Relaxed surfaces of GaAlLi2Si2 (P-4m2)

Miller indices refer to the conventional cell with roughly a = 4.2 Å, c = 5.9 Å. A slab's termination, or an adsorbate's site, needn't be the most stable one. Unless it was free, the lattice is the bulk crystal's, which may come from another functional.

A (101) slab (5 Al, 5 Ga, 10 Li and 10 Si atoms), relaxed in r2SCAN with the first 14 atoms held:
30
Lattice="4.1677 0 0 0 7.2112 0 0 0 29.3651" pbc="T T F"
Si 0 2.4 11.283
Si 2.084 6 11.279
Li 2.084 3.598 12.132
Li 0 7.204 12.132
Ga 0 2.394 13.832
Al 2.084 5.999 13.832
Si 2.084 3.592 14.681
Si 0 7.203 14.685
Li 2.084 1.189 15.533
Li 0 4.795 15.533
Al 2.084 3.591 17.233
Ga 0 7.196 17.233
Si 2.084 1.183 18.082
Si 0 4.794 18.086
Ga 0 0.009 7.236
Al 2.084 3.608 7.243
Si 2.084 1.194 7.716
Si 0 4.823 7.74
Li 0 2.402 8.787
Li 2.084 6.016 8.779
Al 2.084 1.201 10.412
Ga 0 4.798 10.445
Li 0 2.394 19.022
Li 2.084 5.986 19.026
Al 2.084 1.184 20.693
Ga 0 4.795 20.701
Si 0 2.391 21.558
Si 2.084 5.99 21.566
Li 2.084 3.588 22.602
Li 0 7.196 22.633

A (100) slab (8 Al, 8 Ga, 16 Li and 16 Si atoms), relaxed in r2SCAN:
48
Lattice="4.1677 0 0 0 11.7697 0 0 0 30.7307" pbc="T T F"
Li 0 3.203 6.738
Si 2.084 1.536 6.94
Ga 0 0.409 7.459
Li 2.084 5.829 8.794
Li 2.084 0.064 9.124
Al 2.084 2.936 9.098
Si 0 4.375 9.059
Si 0 10.256 9.061
Al 2.084 9.028 9.445
Li 0 2.921 11.131
Ga 0 5.775 11.1
Si 2.084 7.245 11.126
Si 2.084 1.427 11.229
Li 0 8.727 11.286
Ga 0 11.759 11.276
Li 2.084 5.822 13.247
Al 2.084 2.893 13.294
Si 0 4.368 13.266
Al 2.084 8.785 13.269
Si 0 10.247 13.299
Li 2.084 11.725 13.312
Li 0 2.888 15.344
Ga 0 5.83 15.33
Si 2.084 7.296 15.333
Si 2.084 1.411 15.398
Li 0 8.773 15.386
Ga 0 11.715 15.401
Si 0 4.362 17.432
Li 2.084 5.84 17.419
Al 2.084 8.778 17.437
Al 2.084 2.9 17.461
Si 0 10.253 17.465
Li 2.084 11.706 17.483
Li 0 2.842 19.445
Ga 0 5.874 19.455
Si 2.084 7.312 19.501
Si 2.084 1.36 19.605
Li 0 8.806 19.6
Ga 0 11.66 19.631
Al 2.084 3.143 21.286
Li 2.084 5.949 21.607
Al 2.084 8.821 21.633
Si 0 4.371 21.669
Si 0 10.26 21.671
Li 2.084 11.714 21.936
Ga 0 6.294 23.272
Si 2.084 7.421 23.791
Li 0 9.088 23.993

A (112) slab (5 Al, 5 Ga, 10 Li and 10 Si atoms), relaxed in r2SCAN:
30
Lattice="5.894 0 0 0 8.3289 0 0 0 22.3938" pbc="T T F"
Li 5.811 2.067 6.619
Li 5.808 6.243 6.649
Si 1.468 4.167 6.941
Si 1.508 8.306 6.923
Al 2.638 2.079 7.462
Ga 2.636 6.228 7.479
Al 0.113 8.325 9.046
Si 4.537 2.079 9.067
Ga 0.099 4.154 9.081
Si 4.533 6.235 9.076
Li 3.028 4.162 9.159
Li 3.043 8.314 9.153
Li 0.037 2.073 11.197
Ga 2.982 2.073 11.197
Si 1.516 4.152 11.206
Li 0.047 6.237 11.197
Al 3 6.237 11.197
Si 1.516 8.322 11.188
Li 3.043 4.16 13.241
Li 3.028 8.312 13.235
Si 4.537 2.066 13.327
Al 0.113 4.149 13.348
Si 4.533 6.239 13.318
Ga 0.099 8.32 13.313
Al 2.638 2.067 14.932
Ga 2.636 6.246 14.915
Si 1.508 4.168 15.471
Si 1.468 8.307 15.453
Li 5.808 6.231 15.745
Li 5.811 2.078 15.775

A (201) slab (6 Al, 6 Ga, 12 Li and 12 Si atoms), relaxed in r2SCAN with the first 14 atoms held:
36
Lattice="4.1677 0 0 0 12.4859 0 0 0 25.846" pbc="T T F"
Li 2.084 4.852 10.959
Ga 0 11.095 10.959
Si 2.084 12.478 11.449
Li 0 1.383 11.941
Al 2.084 7.625 11.941
Si 0 9.016 12.433
Ga 0 4.156 12.923
Li 2.084 10.399 12.923
Si 2.084 5.54 13.413
Al 2.084 0.687 13.905
Li 0 6.93 13.905
Si 0 2.077 14.397
Li 2.084 3.461 14.887
Ga 0 9.704 14.887
Si 2.084 1.434 7.399
Ga 0 0.19 7.483
Li 0 3.052 7.593
Al 2.084 9.076 8.258
Si 0 10.357 8.326
Li 2.084 11.814 9.01
Ga 0 5.587 9.237
Si 2.084 6.865 9.306
Al 2.084 2.059 9.867
Li 0 8.327 10.032
Si 0 3.437 10.348
Si 2.084 11.06 15.38
Li 0 12.481 15.825
Al 2.084 6.292 15.901
Si 0 7.676 16.337
Ga 0 2.901 16.869
Li 2.084 8.984 17.12
Si 2.084 4.235 17.342
Al 2.084 12.33 17.553
Li 0 5.671 18.032
Si 0 0.809 18.365
Li 2.084 2.321 19.082
